Relaxed crystal structures

Cs2Bi2ZnS5 (Pnma), relaxed in r2SCAN+rVV10:
{"group": "Pnma", "cell": {"a": 15.812, "b": 4.09, "c": 18.157}, "sites": [["Cs", "4c", 0.0059, 0.25, 0.122], ["Cs", "4c", 0.4603, 0.25, 0.8807], ["Bi", "4c", 0.2511, 0.25, 0.517], ["Bi", "4c", 0.292, 0.25, 0.1987], ["Zn", "4c", 0.2047, 0.25, 0.8562], ["S", "4c", 0.1071, 0.25, 0.7577], ["S", "4c", 0.1402, 0.25, 0.9719], ["S", "4c", 0.2154, 0.25, 0.3451], ["S", "4c", 0.3195, 0.25, 0.6494], ["S", "4c", 0.3673, 0.25, 0.0621]]}

CsBi3S5 (Pnma), relaxed in r2SCAN+rVV10:
{"group": "Pnma", "cell": {"a": 12.17, "b": 4.033, "c": 21.259}, "sites": [["Cs", "4c", 0.4833, 0.75, 0.0986], ["Bi", "4c", 0.095, 0.25, 0.2048], ["Bi", "4c", 0.1474, 0.75, 0.0399], ["Bi", "4c", 0.8273, 0.75, 0.138], ["S", "4c", 0.1866, 0.25, 0.3277], ["S", "4c", 0.9472, 0.75, 0.2406], ["S", "4c", 0.2278, 0.75, 0.1528], ["S", "4c", 0.9816, 0.25, 0.0875], ["S", "4c", 0.7203, 0.75, 0.0007]]}

CsBi3S5 (Pnma), no spin, relaxed in r2SCAN+rVV10:
{"group": "Pnma", "cell": {"a": 12.111, "b": 4.07, "c": 21.081}, "sites": [["Cs", "4c", 0.5034, 0.25, 0.1091], ["Bi", "4c", 0.146, 0.25, 0.1931], ["Bi", "4c", 0.1673, 0.75, 0.026], ["Bi", "4c", 0.8707, 0.75, 0.1461], ["S", "4c", 0.2484, 0.25, 0.3092], ["S", "4c", 1.0113, 0.75, 0.2427], ["S", "4c", 0.2749, 0.75, 0.1338], ["S", "4c", 1.0112, 0.25, 0.0821], ["S", "4c", 0.7144, 0.75, 0.0264]]}

CsBi3Se5 (Pnma), relaxed in r2SCAN+rVV10:
{"group": "Pnma", "cell": {"a": 12.582, "b": 4.207, "c": 21.794}, "sites": [["Cs", "4c", 0.4989, 0.25, 0.1064], ["Bi", "4c", 0.141, 0.25, 0.1935], ["Bi", "4c", 0.1671, 0.75, 0.0276], ["Bi", "4c", 0.8686, 0.75, 0.1455], ["Se", "4c", 0.2406, 0.25, 0.3117], ["Se", "4c", 0.0064, 0.75, 0.2455], ["Se", "4c", 0.2757, 0.75, 0.137], ["Se", "4c", 0.0089, 0.25, 0.0805], ["Se", "4c", 0.7128, 0.75, 0.0269]]}

CsTlBi2S4 (R-3m), relaxed in r2SCAN+rVV10:
{"group": "R-3m", "cell": {"a": 4.126, "c": 46.231}, "sites": [["Cs", "3a", 0, 0, 0], ["Tl", "3b", 0, 0, 0.5], ["Bi", "6c", 0, 0, 0.2459], ["S", "6c", 0, 0, 0.1212], ["S", "6c", 0, 0, 0.3871]]}

CsPbBiS3 (P3m1), relaxed in r2SCAN+rVV10:
{"group": "P3m1", "cell": {"a": 4.156, "c": 11.659}, "sites": [["Cs", "1a", 0, 0, 0], ["S", "1b", "1/3", "2/3", 0.2164], ["Bi", "1c", "2/3", "1/3", 0.3479], ["S", "1a", 0, 0, 0.4815], ["Pb", "1b", "1/3", "2/3", 0.6639], ["S", "1c", "2/3", "1/3", 0.791]]}

CsTlBi2S4 (P2/m), relaxed in r2SCAN+rVV10:
{"group": "P2/m", "cell": {"a": 7.127, "b": 4.116, "c": 8.135, "beta": 107.13}, "sites": [["Cs", "1a", 0, 0, 0], ["Tl", "1e", 0.5, 0.5, 0], ["Bi", "1f", 0, 0.5, 0.5], ["Bi", "1g", 0.5, 0, 0.5], ["S", "2m", 0.7614, 0, 0.2964], ["S", "2n", 0.2702, 0.5, 0.3019]]}

CsPbBiS3 (P3m1), relaxed in r2SCAN:
{"group": "P3m1", "cell": {"a": 4.186, "c": 11.728}, "sites": [["Cs", "1a", 0, 0, 0], ["S", "1b", "1/3", "2/3", 0.2173], ["Bi", "1c", "2/3", "1/3", 0.3477], ["S", "1a", 0, 0, 0.48], ["Pb", "1b", "1/3", "2/3", 0.6641], ["S", "1c", "2/3", "1/3", 0.7898]]}

CsPb2BiS4 (R-3m), no spin, relaxed in r2SCAN+rVV10:
{"group": "R-3m", "cell": {"a": 4.155, "c": 45.86}, "sites": [["Cs", "3a", 0, 0, 0], ["Bi", "3b", 0, 0, 0.5], ["Pb", "6c", 0, 0, 0.2473], ["S", "6c", 0, 0, 0.133], ["S", "6c", 0, 0, 0.3873]]}

CsTlBi2S4 (Pm), relaxed in r2SCAN+rVV10:
{"group": "Pm", "cell": {"a": 7.113, "b": 4.101, "c": 8.333, "beta": 106.72}, "sites": [["Cs", "1a", 0, 0, 0], ["Tl", "1b", 0.5209, 0.5, 0.0618], ["Bi", "1b", 0.0079, 0.5, 0.5119], ["Bi", "1a", 0.5047, 0, 0.5015], ["S", "1a", 0.7608, 0, 0.2985], ["S", "1a", 0.2332, 0, 0.6966], ["S", "1b", 0.2811, 0.5, 0.3021], ["S", "1b", 0.7409, 0.5, 0.6918]]}

CsPbBiS3 (P21/m), relaxed in r2SCAN+rVV10:
{"group": "P2_1/m", "cell": {"a": 7.327, "b": 4.156, "c": 11.448, "beta": 90.69}, "sites": [["Cs", "2e", 0.7517, 0.75, 0.0029], ["Bi", "2e", 0.4164, 0.75, 0.3462], ["Pb", "2e", 0.9215, 0.25, 0.3453], ["S", "2e", 0.0917, 0.75, 0.2152], ["S", "2e", 0.5774, 0.25, 0.2158], ["S", "2e", 0.7259, 0.75, 0.5062]]}

CsPbBiS3 (P3m1), relaxed in r2SCAN+rVV10:
{"group": "P3m1", "cell": {"a": 8.36, "c": 11.501}, "sites": [["Cs", "1a", 0, 0, 0], ["Cs", "3d", 0.4992, 0.5008, 0.0072], ["S", "1c", "2/3", "1/3", 0.2218], ["S", "3d", 0.1627, 0.8373, 0.2218], ["Bi", "3d", 0.8342, 0.1658, 0.353], ["Pb", "1b", "1/3", "2/3", 0.3542], ["S", "1a", 0, 0, 0.489], ["S", "3d", 0.5103, 0.4897, 0.4991], ["Pb", "3d", 0.1689, 0.8311, 0.6634], ["Bi", "1c", "2/3", "1/3", 0.6627], ["S", "1b", "1/3", "2/3", 0.7948], ["S", "3d", 0.8283, 0.1717, 0.7915]]}
